Relaxed structures from a DFT study of these cases:
- the reaction Ru(EtCp)2 → C14H17Ru* + H* (by C-H scission; Ru(EtCp)2 = bis(ethylcyclopentadienyl)ruthenium) on amorphous WO3 with 4.1 OH per nm² (a model of tungsten's native oxide)
- the reaction Ru(EtCp)2 → Ru(EtCp)* + EtCp* (Ru(EtCp)2 = bis(ethylcyclopentadienyl)ruthenium) on amorphous WO3 with 4.1 OH per nm² (a model of tungsten's native oxide)
- bis(ethylcyclopentadienyl)ruthenium adsorbed on amorphous WO3 with 4.1 OH per nm² (a model of tungsten's native oxide)
- the reaction O-H* + Ru(EtCp)2 → O-Ru(EtCp)* + EtCpH (Ru(EtCp)2 = bis(ethylcyclopentadienyl)ruthenium) on amorphous WO3 with 4.1 OH per nm² (a model of tungsten's native oxide)

They can include metastable forms and reference structures, such as a clean host or a free molecule. Learned potentials proposed many of the starting structures, and made any amorphous part.

A slab (C14H24O75RuW24), relaxed in r2SCAN+rVV10 with the first 41 atoms held:
138
Lattice="13 0 0 -6.5 11.2583 0 0 0 32.5" pbc="T T F"
O 9.265 6.312 6
O 4.03 7.802 6.834
O 5.082 1.396 6.901
O 6.802 7.093 6.996
W 8.525 6.497 7.505
O 9.619 2.319 7.848
W 5.19 7.299 7.954
O -4.59 11.031 8.09
O 8.461 4.839 8.161
O -3.351 7.589 8.39
W 5.209 1.922 8.495
O -0.436 8.037 8.542
O 4.078 3.421 8.591
O 6.772 2.964 8.651
O 0 2.267 8.779
O 4.562 5.848 8.786
O 1.914 5.646 9.039
W 8.707 3.062 9.056
O 5.324 8.605 9.173
O 6.236 0.538 9.312
O -2.498 9.728 9.434
O 3.776 1.086 9.534
O 7.17 6.813 9.628
W -1.751 8.041 9.59
W 3.144 4.679 9.686
W -3.952 10.958 9.659
O -5.116 9.355 10.006
O -2.032 6.262 10.066
O 8.383 1.628 10.191
O 9.856 3.882 10.182
O 2.038 3.284 10.321
W 0.402 2.379 10.408
O 1.269 0.734 10.642
W 6.707 8.163 10.662
O -0.513 4.042 10.75
W 7.045 0.512 11.014
O 11.819 1.503 11.228
O 2.555 7.682 11.188
O 1.342 10.29 11.179
O 3.686 5.254 11.292
O -0.996 8.367 11.286
O 5.685 9.832 11.319
W -1.931 4.937 11.45
O 5.278 7.291 11.64
O 5.369 0.191 11.744
O -3.503 10.402 11.788
O 9.249 5.736 12.027
O 7.757 7.881 12.187
W 5.127 11.236 12.226
O -1.002 6.11 12.441
W 3.581 7.038 12.365
O 7.262 1.644 12.517
O 3.239 1.686 12.659
O 3.478 10.961 12.73
O 10.631 3.742 12.777
O 0.648 2.843 12.853
W 3.887 0.144 12.961
W -0.707 8.153 13.175
W 8.745 6.806 13.362
O -2.709 7.685 13.442
O 1.009 8.657 13.355
O 2.383 6.004 13.476
O 3.598 8.447 13.571
O -1.363 9.694 13.649
O 6.136 11.214 13.668
O 7.258 5.859 14.033
O 4.663 5.844 14.104
O 5.314 0.926 14.244
W 6.807 1.903 14.339
O 8.63 2.895 14.342
O 6.082 3.489 14.326
W 2.418 9.769 14.447
O 1.42 11.227 14.43
W 0.729 3.263 14.534
O 10.957 1.773 14.642
O 9.689 5.457 14.649
O -3.687 10.896 14.554
O 2.61 3.502 14.729
W 10.16 3.712 14.699
O -0.896 4.079 14.781
O -0.566 7.17 14.842
O 8.162 8.204 14.804
W 3.107 5.307 15.109
H -1.386 6.701 15.061
H 0.498 5.81 15.396
O 3.965 10.477 15.359
O 0.45 1.781 15.483
O 1.12 5.058 15.537
W 6.113 5.456 15.463
W 11.771 0.515 15.649
W -4.685 9.79 15.604
O 1.831 8.962 15.847
H -0.441 10.356 15.94
O 6.694 10.482 16.107
O 7.117 1.831 16.203
O 4.466 4.655 16.186
O 2.909 6.732 16.233
H 2.333 7.55 16.205
O 6.122 6.937 16.287
O 10.176 3.495 16.548
H 7.27 3.498 16.615
O 7.201 4.484 16.597
H 7.131 1.086 16.867
C -0.818 10.321 16.949
H 10.604 2.77 17.047
O -3.841 9.511 17.044
H 4.777 1.097 17.237
O 11.383 1.101 17.212
C 5.004 0.119 17.638
H -0.32 8.242 17.592
C -0.774 9.194 17.818
H 3.067 10.493 17.798
H 8.725 1.773 18.165
C 2.503 10.861 18.64
C 8.536 0.941 18.827
Ru 0.314 10.834 18.759
C -1.878 10.91 18.931
H 6.083 2.858 18.965
C -1.422 9.557 19.037
H 7.632 3.687 19.126
H 2.751 0.344 19.618
C 6.785 3.286 19.685
C 2.096 10.096 19.77
C 3.803 0.415 19.922
H 4.067 1.475 19.857
H -1.541 8.918 19.898
H 2.287 9.045 19.926
C 7.831 1.014 20.072
H 6.297 4.126 20.181
C 1.377 10.964 20.649
C 7.228 2.235 20.694
H 6.382 1.929 21.316
H 7.963 2.678 21.379
C -2.559 11.185 21.358
H -2.914 10.159 21.463
H 0.93 10.681 21.591
H -1.515 11.212 21.677
H 3.358 0.549 22.038

A slab (C14H24O75RuW24), relaxed in r2SCAN+rVV10 with the first 41 atoms held:
138
Lattice="13 0 0 -6.5 11.2583 0 0 0 32.5" pbc="T T F"
O 9.265 6.312 6
O 4.03 7.802 6.834
O 5.082 1.396 6.901
O 6.802 7.093 6.996
W 8.525 6.497 7.505
O 9.619 2.319 7.848
W 5.19 7.299 7.954
O -4.59 11.031 8.09
O 8.461 4.839 8.161
O -3.351 7.589 8.39
W 5.209 1.922 8.495
O -0.436 8.037 8.542
O 4.078 3.421 8.591
O 6.772 2.964 8.651
O 0 2.267 8.779
O 4.562 5.848 8.786
O 1.914 5.646 9.039
W 8.707 3.062 9.056
O 5.324 8.605 9.173
O 6.236 0.538 9.312
O -2.498 9.728 9.434
O 3.776 1.086 9.534
O 7.17 6.813 9.628
W -1.751 8.041 9.59
W 3.144 4.679 9.686
W -3.952 10.958 9.659
O -5.116 9.355 10.006
O -2.032 6.262 10.066
O 8.383 1.628 10.191
O 9.856 3.882 10.182
O 2.038 3.284 10.321
W 0.402 2.379 10.408
O 1.269 0.734 10.642
W 6.707 8.163 10.662
O -0.513 4.042 10.75
W 7.045 0.512 11.014
O 11.819 1.503 11.228
O 2.555 7.682 11.188
O 1.342 10.29 11.179
O 3.686 5.254 11.292
O -0.996 8.367 11.286
O 5.69 9.834 11.328
W -1.931 4.934 11.452
O 5.28 7.291 11.638
O 5.373 0.183 11.75
O -3.505 10.407 11.791
O 9.244 5.73 12.027
O 7.758 7.877 12.183
W 5.13 11.239 12.232
O -1.006 6.111 12.442
W 3.584 7.036 12.36
O 7.249 1.65 12.518
O 3.259 1.695 12.655
O 3.477 10.963 12.729
O 10.634 3.743 12.783
O 0.642 2.836 12.875
W 3.889 0.146 12.959
W -0.715 8.156 13.175
O 1 8.663 13.348
W 8.74 6.8 13.359
O -2.717 7.682 13.446
O 2.382 5.997 13.462
O 3.591 8.445 13.568
O -1.377 9.692 13.662
O 6.128 11.22 13.681
O 7.257 5.856 14.036
O 4.663 5.843 14.095
O 5.319 0.916 14.265
W 6.805 1.904 14.339
O 8.622 2.899 14.332
O 6.075 3.486 14.343
W 2.417 9.771 14.439
O 1.427 11.236 14.436
O -3.712 10.914 14.54
W 0.719 3.259 14.556
O 10.941 1.771 14.672
W 10.152 3.712 14.709
O 9.688 5.46 14.656
O 2.602 3.491 14.762
O -0.909 4.075 14.8
O -0.57 7.16 14.837
O 8.137 8.222 14.783
H -1.383 6.669 15.035
W 3.101 5.308 15.096
H 0.487 5.83 15.341
O 3.965 10.462 15.35
O 0.424 1.785 15.518
O 1.11 5.077 15.495
W 6.106 5.467 15.469
W -4.694 9.798 15.591
W 11.754 0.51 15.677
O 1.822 8.952 15.831
O 6.697 10.489 16.133
O 7.133 1.843 16.216
O 4.463 4.675 16.182
O 2.907 6.732 16.22
H 2.323 7.544 16.19
O 6.111 6.956 16.278
H 7.294 3.525 16.647
O 10.14 3.502 16.555
O 7.191 4.505 16.615
H -0.325 10.331 16.635
H 7.122 1.042 16.776
H 4.046 0.59 16.96
O -3.793 9.502 16.998
H 10.489 2.753 17.077
O 11.324 1.063 17.239
H 0.464 6.733 17.532
H -2.187 7.531 17.701
C -0.131 10.65 17.651
H 4.997 2.787 17.788
H 3.239 2.738 17.889
C 4.176 0.788 18.028
H -0.872 4.711 18.126
H 1.897 9.785 18.095
H 0.854 4.321 18.17
C 4.158 2.294 18.279
C 1.036 10.34 18.432
C 5.46 0.152 18.472
H 3.33 0.32 18.536
C 0.07 4.919 18.64
C 0.405 6.412 18.575
C -1.861 7.687 18.719
H 1.39 6.594 19.014
H 4.212 2.518 19.346
C -0.617 7.246 19.274
Ru -0.712 9.425 19.342
H -3.556 8.849 19.596
H -0.033 4.588 19.675
C -2.589 8.389 19.725
C 0.849 10.902 19.731
C 6.078 0.296 19.755
H 1.55 10.848 20.549
H 5.657 0.821 20.598
C -0.588 7.681 20.639
C -1.8 8.387 20.916
H 0.22 7.507 21.334
H -2.071 8.838 21.858

A slab (C14H24O75RuW24), relaxed in r2SCAN+rVV10 with the first 41 atoms held:
138
Lattice="13 0 0 -6.5 11.2583 0 0 0 32.5" pbc="T T F"
O 9.265 6.312 6
O 4.03 7.802 6.834
O 5.082 1.396 6.901
O 6.802 7.093 6.996
W 8.525 6.497 7.505
O 9.619 2.319 7.848
W 5.19 7.299 7.954
O -4.59 11.031 8.09
O 8.461 4.839 8.161
O -3.351 7.589 8.39
W 5.209 1.922 8.495
O -0.436 8.037 8.542
O 4.078 3.421 8.591
O 6.772 2.964 8.651
O 0 2.267 8.779
O 4.562 5.848 8.786
O 1.914 5.646 9.039
W 8.707 3.062 9.056
O 5.324 8.605 9.173
O 6.236 0.538 9.312
O -2.498 9.728 9.434
O 3.776 1.086 9.534
O 7.17 6.813 9.628
W -1.751 8.041 9.59
W 3.144 4.679 9.686
W -3.952 10.958 9.659
O -5.116 9.355 10.006
O -2.032 6.262 10.066
O 8.383 1.628 10.191
O 9.856 3.882 10.182
O 2.038 3.284 10.321
W 0.402 2.379 10.408
O 1.269 0.734 10.642
W 6.707 8.163 10.662
O -0.513 4.042 10.75
W 7.045 0.512 11.014
O 11.819 1.503 11.228
O 2.555 7.682 11.188
O 1.342 10.29 11.179
O 3.686 5.254 11.292
O -0.996 8.367 11.286
O 5.684 9.833 11.314
W -1.932 4.935 11.451
O 5.278 7.292 11.639
O 5.371 0.183 11.748
O -3.503 10.397 11.79
O 9.248 5.737 12.027
O 7.755 7.88 12.19
W 5.127 11.235 12.222
O -1.002 6.11 12.438
W 3.581 7.039 12.365
O 7.254 1.651 12.512
O 3.243 1.678 12.662
O 3.477 10.96 12.726
O 0.648 2.841 12.842
O 10.63 3.742 12.776
W 3.889 0.136 12.964
W -0.702 8.152 13.172
O 1.013 8.663 13.341
W 8.747 6.805 13.365
O -2.706 7.682 13.445
O 2.383 6.005 13.475
O 3.598 8.449 13.571
O -1.361 9.688 13.662
O 6.137 11.209 13.664
O 7.264 5.856 14.043
O 4.667 5.843 14.107
O 5.315 0.921 14.254
W 6.804 1.902 14.338
O 8.629 2.895 14.343
O 6.078 3.49 14.326
W 2.413 9.774 14.437
O 1.419 11.232 14.414
W 0.731 3.259 14.525
O 10.96 1.775 14.632
O 9.693 5.455 14.649
O -3.687 10.89 14.558
O 2.613 3.501 14.71
W 10.161 3.71 14.702
O -0.892 4.079 14.777
O -0.54 7.159 14.823
O 8.17 8.197 14.814
W 3.109 5.303 15.107
H -1.353 6.684 15.061
H 0.506 5.798 15.417
O 3.954 10.488 15.359
O 0.458 1.774 15.468
O 1.128 5.044 15.549
W 6.114 5.449 15.467
W 11.773 0.516 15.64
W -4.695 9.789 15.605
O 1.815 8.972 15.838
O 6.678 10.471 16.098
O 7.129 1.825 16.198
O 4.459 4.654 16.189
O 2.908 6.739 16.221
H 2.329 7.551 16.175
H -0.701 10.232 16.171
O 6.123 6.928 16.298
O 10.175 3.493 16.547
H 7.256 3.48 16.607
O 7.186 4.468 16.61
H -2.366 7.396 16.845
H 7.03 1.109 16.889
H 10.564 2.757 17.061
O -3.867 9.521 17.056
O 11.401 1.109 17.204
H 4.691 1.241 17.154
C -1.055 10.382 17.181
H 0.093 7.884 17.286
H 9.179 0.128 17.42
H -1.519 6.017 17.58
C 4.858 0.324 17.7
C -1.846 7.048 17.74
C -0.66 7.959 18.073
H 2.283 8.564 18.194
C -1.069 9.389 18.21
H 4.581 9.562 18.215
C 8.75 0.183 18.407
H -2.584 7.046 18.545
H 8.171 2.347 18.605
H 4.585 7.926 18.865
Ru 0.155 11.083 18.86
C 8.213 1.356 19.031
H -0.19 7.621 19.001
C 4.224 8.941 19.039
C 4.487 0.08 19.055
C 2.697 8.971 19.117
C 2.165 10.352 19.33
C -1.658 9.993 19.366
H 4.017 0.786 19.721
H 2.347 8.325 19.928
H 4.675 9.319 19.959
C 7.774 0.993 20.337
H -1.81 9.502 20.315
C 1.555 10.863 20.518
H 7.321 1.652 21.061
H 1.34 10.283 21.403

A slab (C14H24O75RuW24), relaxed in r2SCAN+rVV10 with the first 41 atoms held:
138
Lattice="13 0 0 -6.5 11.2583 0 0 0 32.5" pbc="T T F"
O 9.265 6.312 6
O 4.03 7.802 6.834
O 5.082 1.396 6.901
O 6.802 7.093 6.996
W 8.525 6.497 7.505
O 9.619 2.319 7.848
W 5.19 7.299 7.954
O -4.59 11.031 8.09
O 8.461 4.839 8.161
O -3.351 7.589 8.39
W 5.209 1.922 8.495
O -0.436 8.037 8.542
O 4.078 3.421 8.591
O 6.772 2.964 8.651
O 0 2.267 8.779
O 4.562 5.848 8.786
O 1.914 5.646 9.039
W 8.707 3.062 9.056
O 5.324 8.605 9.173
O 6.236 0.538 9.312
O -2.498 9.728 9.434
O 3.776 1.086 9.534
O 7.17 6.813 9.628
W -1.751 8.041 9.59
W 3.144 4.679 9.686
W -3.952 10.958 9.659
O -5.116 9.355 10.006
O -2.032 6.262 10.066
O 8.383 1.628 10.191
O 9.856 3.882 10.182
O 2.038 3.284 10.321
W 0.402 2.379 10.408
O 1.269 0.734 10.642
W 6.707 8.163 10.662
O -0.513 4.042 10.75
W 7.045 0.512 11.014
O 11.819 1.503 11.228
O 2.555 7.682 11.188
O 1.342 10.29 11.179
O 3.686 5.254 11.292
O -0.996 8.367 11.286
O 5.689 9.834 11.326
W -1.929 4.935 11.451
O 5.278 7.291 11.639
O 5.374 0.183 11.751
O -3.504 10.41 11.794
O 9.242 5.728 12.026
O 7.757 7.876 12.181
W 5.13 11.239 12.231
O -1.006 6.113 12.442
W 3.582 7.034 12.361
O 7.251 1.653 12.515
O 3.263 1.698 12.657
O 3.476 10.966 12.728
O 10.64 3.742 12.78
O 0.644 2.836 12.874
W 3.892 0.149 12.962
W -0.713 8.158 13.176
O 1 8.671 13.338
W 8.741 6.799 13.358
O -2.718 7.685 13.442
O 2.379 6.006 13.479
O 3.596 8.45 13.56
O -1.378 9.693 13.663
O 6.129 11.217 13.68
O 7.256 5.862 14.041
O 4.659 5.849 14.106
O 5.324 0.92 14.267
W 6.807 1.912 14.334
O 8.627 2.91 14.311
O 6.076 3.493 14.342
W 2.421 9.776 14.426
O 1.43 11.244 14.441
O -3.711 10.917 14.543
W 0.721 3.259 14.555
O 10.944 1.771 14.67
W 10.154 3.715 14.704
O 9.69 5.464 14.652
O 2.603 3.5 14.752
O -0.905 4.079 14.794
O -0.569 7.166 14.836
O 8.134 8.228 14.776
H -1.38 6.672 15.036
W 3.1 5.311 15.111
O 3.967 10.463 15.348
H 0.49 5.815 15.391
O 0.427 1.785 15.514
O 1.111 5.062 15.537
W 6.105 5.474 15.474
W -4.691 9.798 15.591
W 11.755 0.51 15.675
O 1.831 8.944 15.811
O 6.701 10.491 16.135
O 7.158 1.879 16.205
O 4.463 4.673 16.191
O 2.896 6.73 16.242
H 2.325 7.552 16.193
O 6.109 6.963 16.284
O 10.136 3.499 16.547
H 7.304 3.534 16.637
O 7.196 4.516 16.614
H -0.024 10.435 16.673
H 7.249 1.087 16.773
O -3.783 9.492 16.993
H 10.489 2.759 17.076
O 11.324 1.061 17.237
H 4.152 0.206 17.314
H 5.052 2.536 17.644
C 0.218 10.714 17.691
H -1.954 7.65 17.768
H 2.359 10.057 17.933
H 0.614 6.799 17.967
H 3.352 2.434 18.097
C 4.428 0.56 18.309
C 4.356 2.087 18.354
C 1.468 10.482 18.366
C 5.795 0.043 18.628
C -1.352 7.628 18.665
C 0.003 7.188 18.769
H 3.695 0.136 19.001
H 4.598 2.466 19.348
Ru -0.104 9.299 19.282
H -3.601 9.005 19.394
C 1.313 10.913 19.716
C 6.484 0.151 19.877
C -1.792 8.069 19.954
C 0.414 7.359 20.126
C -3.17 8.547 20.287
H 1.387 7.124 20.528
H -3.794 7.672 20.509
H 2.073 10.871 20.481
H 6.068 0.554 20.788
C -0.689 7.903 20.853
H -2.593 10.386 21.27
C -3.227 9.518 21.459
H -4.248 9.866 21.624
H -0.688 8.15 21.903
H -2.884 9.052 22.385

A slab (C7H14O75RuW24), relaxed in r2SCAN+rVV10 with the first 41 atoms held:
121
Lattice="13 0 0 -6.5 11.2583 0 0 0 32.5" pbc="T T F"
O 9.265 6.312 6
O 4.03 7.802 6.834
O 5.082 1.396 6.901
O 6.802 7.093 6.996
W 8.525 6.497 7.505
O 9.619 2.319 7.848
W 5.19 7.299 7.954
O -4.59 11.031 8.09
O 8.461 4.839 8.161
O -3.351 7.589 8.39
W 5.209 1.922 8.495
O -0.436 8.037 8.542
O 4.078 3.421 8.591
O 6.772 2.964 8.651
O 0 2.267 8.779
O 4.562 5.848 8.786
O 1.914 5.646 9.039
W 8.707 3.062 9.056
O 5.324 8.605 9.173
O 6.236 0.538 9.312
O -2.498 9.728 9.434
O 3.776 1.086 9.534
O 7.17 6.813 9.628
W -1.751 8.041 9.59
W 3.144 4.679 9.686
W -3.952 10.958 9.659
O -5.116 9.355 10.006
O -2.032 6.262 10.066
O 8.383 1.628 10.191
O 9.856 3.882 10.182
O 2.038 3.284 10.321
W 0.402 2.379 10.408
O 1.269 0.734 10.642
W 6.707 8.163 10.662
O -0.513 4.042 10.75
W 7.045 0.512 11.014
O 11.819 1.503 11.228
O 2.555 7.682 11.188
O 1.342 10.29 11.179
O 3.686 5.254 11.292
O -0.996 8.367 11.286
O 5.695 9.822 11.37
W -1.936 4.924 11.477
O 5.247 7.286 11.631
O 5.369 0.191 11.738
O -3.505 10.409 11.779
O 9.213 5.732 11.956
O 7.695 7.847 12.201
W 5.1 11.246 12.229
O -1.005 6.121 12.448
W 3.579 7.037 12.361
O 7.233 1.664 12.515
O 3.241 1.697 12.66
O 3.444 10.983 12.725
O 10.641 3.775 12.801
W 3.885 0.149 12.947
O 0.59 2.859 12.965
W -0.725 8.167 13.163
W 8.791 6.759 13.347
O -2.74 7.749 13.3
O 0.999 8.672 13.378
O 2.38 5.982 13.492
O 3.568 8.44 13.583
O 12.55 0.069 13.7
O -1.368 9.711 13.657
O 7.237 5.841 14.041
O 4.647 5.86 14.128
O 5.312 0.925 14.241
W 6.815 1.883 14.33
O 8.609 2.871 14.307
O 6.079 3.469 14.43
O 7.937 0.01 14.465
O 9.704 5.523 14.543
W 2.398 9.768 14.453
O -3.71 10.899 14.519
W 0.67 3.258 14.644
O 2.554 3.499 14.83
W 10.112 3.684 14.826
O -0.673 7.163 14.819
O -0.961 4.06 14.929
H -1.446 6.581 14.919
O 8.244 8.163 14.855
O 10.851 1.819 14.964
W 3.063 5.313 15.131
O 3.966 10.445 15.334
W 6.083 5.464 15.422
H 0.448 5.844 15.409
O 0.381 1.771 15.597
O 1.071 5.095 15.56
W -4.632 9.77 15.602
W 11.759 0.461 15.771
O 1.816 8.989 15.872
O 6.724 10.413 16.066
O 7.112 1.818 16.248
O 4.441 4.674 16.194
H 2.31 7.56 16.219
O 2.885 6.742 16.257
O 6.149 6.906 16.315
H 7.701 1.158 16.627
H 7.193 3.454 16.585
O 9.795 3.841 16.559
O 7.176 4.449 16.67
O -3.738 9.582 17.041
O 11.414 0.756 17.405
Ru 8.837 5.042 17.879
H -2.807 7.537 17.893
C -3.285 6.823 18.547
H 7.583 7.524 18.519
H 5.49 5.383 18.607
C 8.317 6.828 18.897
H -1.622 5.432 19.127
C -2.659 5.718 19.203
H 5.503 6.878 19.538
C 5.525 5.79 19.616
C 8.059 5.713 19.745
C 9.315 5.011 19.907
H 4.62 5.477 20.137
H 6.747 4.213 20.445
C 6.762 5.305 20.361
H 9.444 4.094 20.463
H 6.747 5.684 21.391

A slab (C14H24O75RuW24), relaxed in r2SCAN+rVV10 with the first 41 atoms held:
138
Lattice="13 0 0 -6.5 11.2583 0 0 0 32.5" pbc="T T F"
O 9.265 6.312 6
O 4.03 7.802 6.834
O 5.083 1.396 6.901
O 6.802 7.093 6.996
W 8.525 6.497 7.505
O 9.619 2.319 7.848
W 5.19 7.299 7.954
O -4.59 11.031 8.09
O 8.461 4.839 8.161
O -3.351 7.589 8.39
W 5.209 1.922 8.495
O -0.436 8.037 8.541
O 4.078 3.421 8.591
O 6.772 2.964 8.651
O 0 2.267 8.779
O 4.562 5.848 8.786
O 1.914 5.646 9.039
W 8.707 3.062 9.056
O 5.324 8.605 9.173
O 6.236 0.538 9.312
O -2.498 9.727 9.434
O 3.776 1.086 9.534
O 7.17 6.813 9.628
W -1.751 8.041 9.59
W 3.143 4.679 9.686
W -3.952 10.958 9.659
O -5.116 9.355 10.006
O -2.032 6.262 10.066
O 8.383 1.628 10.191
O 9.856 3.882 10.182
O 2.038 3.284 10.321
W 0.402 2.379 10.408
O 1.269 0.734 10.642
W 6.707 8.163 10.662
O -0.513 4.042 10.75
W 7.045 0.512 11.014
O 11.819 1.503 11.228
O 2.555 7.682 11.188
O 1.342 10.29 11.179
O 3.686 5.254 11.291
O -0.996 8.367 11.286
W -1.932 4.958 11.424
O 5.718 9.83 11.437
O 5.243 7.299 11.655
O 5.365 0.214 11.752
O -3.5 10.398 11.775
O 9.238 5.636 12.036
W 11.564 0.006 12.222
O 7.711 7.798 12.192
W 3.577 7.032 12.36
O 7.25 1.661 12.543
O -1.015 6.074 12.458
O 3.177 1.692 12.672
O 3.405 11.015 12.666
O 10.663 3.686 12.834
W 3.861 0.157 12.946
O 0.492 2.946 13.094
W -0.882 8.169 13.187
O -2.737 7.722 13.278
W 8.732 6.695 13.376
O 0.943 8.687 13.407
O 2.395 5.971 13.508
O 3.544 8.446 13.587
O -1.405 9.746 13.714
O 12.444 0.162 13.769
O 7.239 5.797 14.097
O 5.262 0.94 14.239
O 4.655 5.848 14.177
W 6.777 1.863 14.352
O 8.587 2.89 14.424
O 6.063 3.458 14.449
W 2.24 9.68 14.396
O -3.741 10.877 14.512
O 1.401 11.255 14.468
W 10.159 3.685 14.589
O 9.768 5.521 14.665
W 0.638 3.284 14.774
O -0.677 7.148 14.837
O 2.524 3.504 14.938
O 8.294 8.108 14.87
H -1.465 6.594 14.988
O 10.788 1.83 15.133
O -1.017 4.046 15.189
W 3.06 5.323 15.156
O 3.934 10.44 15.313
H 0.433 5.919 15.358
W 6.076 5.435 15.507
O 1.052 5.167 15.558
W -4.626 9.728 15.604
W 11.731 0.387 15.651
O 0.369 1.752 15.656
O 1.779 8.993 15.908
O 6.709 10.351 16.008
H 2.288 7.547 16.228
O 7.017 1.739 16.265
O 4.429 4.686 16.254
O 2.899 6.761 16.277
O 6.186 6.897 16.365
H 7.454 0.978 16.664
H 7.016 3.414 16.714
O 7.145 4.393 16.723
O 9.691 3.845 16.754
H 8.765 4.216 16.848
O -3.767 9.599 17.072
H 10.293 4.424 17.236
O 11.54 0.638 17.478
H 2.957 8.997 17.886
H 0.817 10.162 17.964
H 8.463 0.186 18.377
H -5.795 10.257 18.522
C 11.947 0.393 18.736
H 4.998 7.465 18.705
C 1.075 10.904 18.722
H 6.745 0.349 18.807
H 9.682 1.938 18.914
C 3.235 8.819 18.913
H -1.409 3.578 19.032
C 6.538 10.818 19.155
C 4.325 8.01 19.35
C 10.267 2.053 19.829
H 10.115 4.225 19.785
C 11.317 0.995 19.881
C 10.885 3.454 19.858
Ru 4.669 10.075 19.975
C 2.592 9.387 20.059
C 1.365 10.244 20.065
H 0.504 9.628 20.351
C 6.59 10.915 20.578
H 9.576 1.933 20.669
H -1.559 3.621 20.782
C 4.365 8.07 20.777
H 1.467 11.004 20.845
C 12.042 0.525 21.019
C 3.301 8.918 21.213
H -5.694 10.416 21.211
H 5.077 7.566 21.413
H 11.836 0.796 22.044
H 3.06 9.16 22.238

A slab (C14H24O75RuW24), relaxed in r2SCAN+rVV10 with the first 41 atoms held:
138
Lattice="13 0 0 -6.5 11.2583 0 0 0 32.5" pbc="T T F"
O 9.265 6.312 6
O 4.03 7.802 6.834
O 5.083 1.396 6.901
O 6.802 7.093 6.996
W 8.525 6.497 7.505
O 9.619 2.319 7.848
W 5.19 7.299 7.954
O -4.59 11.031 8.09
O 8.461 4.839 8.161
O -3.351 7.589 8.39
W 5.209 1.922 8.495
O -0.436 8.037 8.541
O 4.078 3.421 8.591
O 6.772 2.964 8.651
O 0 2.267 8.779
O 4.562 5.848 8.786
O 1.914 5.646 9.039
W 8.707 3.062 9.056
O 5.324 8.605 9.173
O 6.236 0.538 9.312
O -2.498 9.727 9.434
O 3.776 1.086 9.534
O 7.17 6.813 9.628
W -1.751 8.041 9.59
W 3.143 4.679 9.686
W -3.952 10.958 9.659
O -5.116 9.355 10.006
O -2.032 6.262 10.066
O 8.383 1.628 10.191
O 9.856 3.882 10.182
O 2.038 3.284 10.321
W 0.402 2.379 10.408
O 1.269 0.734 10.642
W 6.707 8.163 10.662
O -0.513 4.042 10.75
W 7.045 0.512 11.014
O 11.819 1.503 11.228
O 2.555 7.682 11.188
O 1.342 10.29 11.179
O 3.686 5.254 11.291
O -0.996 8.367 11.286
W -1.934 4.957 11.426
O 5.699 9.833 11.41
O 5.241 7.291 11.644
O 5.367 0.207 11.75
O -3.499 10.398 11.778
O 9.225 5.672 12.016
W 11.573 0.003 12.223
O 7.694 7.829 12.198
W 3.577 7.043 12.366
O 7.257 1.649 12.546
O -1.019 6.072 12.46
O 3.183 1.691 12.667
O 3.415 11.026 12.67
O 10.639 3.692 12.821
W 3.866 0.157 12.948
O 0.499 2.934 13.071
W -0.887 8.175 13.198
O -2.737 7.735 13.27
W 8.737 6.72 13.368
O 0.963 8.721 13.403
O 2.392 5.981 13.505
O 3.563 8.461 13.582
O -1.405 9.747 13.746
O 12.475 0.123 13.763
O 7.234 5.815 14.09
O 5.265 0.941 14.235
O 4.65 5.849 14.166
W 6.782 1.859 14.359
O 8.593 2.873 14.439
O 6.073 3.458 14.441
W 2.232 9.68 14.393
O 7.918 0.011 14.493
O -3.739 10.889 14.516
W 10.159 3.683 14.592
O 9.739 5.503 14.63
W 0.649 3.28 14.751
O -0.638 7.143 14.847
O 2.53 3.501 14.913
O 8.307 8.114 14.877
H -1.43 6.607 15.018
O 10.809 1.809 15.089
O -1.014 4.037 15.159
W 3.061 5.325 15.152
H 0.439 5.918 15.345
O 3.957 10.428 15.322
O 1.053 5.157 15.549
W 6.079 5.447 15.489
W 11.741 0.378 15.642
O 0.388 1.753 15.64
W -4.612 9.737 15.61
O 1.791 8.992 15.915
O 6.724 10.353 16.022
O 4.429 4.683 16.24
H 2.293 7.558 16.219
O 6.996 1.748 16.275
O 2.893 6.759 16.272
O 6.174 6.909 16.35
H 7.434 0.99 16.678
H 7.006 3.429 16.712
O 9.693 3.84 16.745
O 7.151 4.406 16.712
H 8.764 4.212 16.838
O -3.751 9.604 17.075
H 10.294 4.395 17.255
O 11.545 0.643 17.465
H 2.947 9.01 17.902
H 0.818 10.189 17.968
H 8.473 0.211 18.362
H -5.802 10.243 18.511
C 11.957 0.4 18.724
H 4.977 7.473 18.74
C 1.081 10.941 18.715
H 6.756 0.392 18.792
H 9.69 1.961 18.925
H -1.366 3.565 18.931
C 3.225 8.843 18.931
C 6.542 10.818 19.143
C 4.308 8.031 19.378
H 10.198 4.266 19.717
C 10.307 2.092 19.816
C 10.954 3.48 19.784
C 11.34 1.017 19.868
Ru 4.671 10.1 19.979
C 2.588 9.431 20.071
C 1.368 10.298 20.067
H 0.503 9.693 20.363
C 6.603 10.924 20.565
H 9.643 2.01 20.681
H -1.454 3.66 20.683
C 4.35 8.107 20.804
H 1.477 11.068 20.836
C 12.068 0.548 21.005
C 3.293 8.97 21.23
H -5.683 10.42 21.197
H 5.058 7.606 21.446
H 11.871 0.83 22.029
H 3.055 9.227 22.252
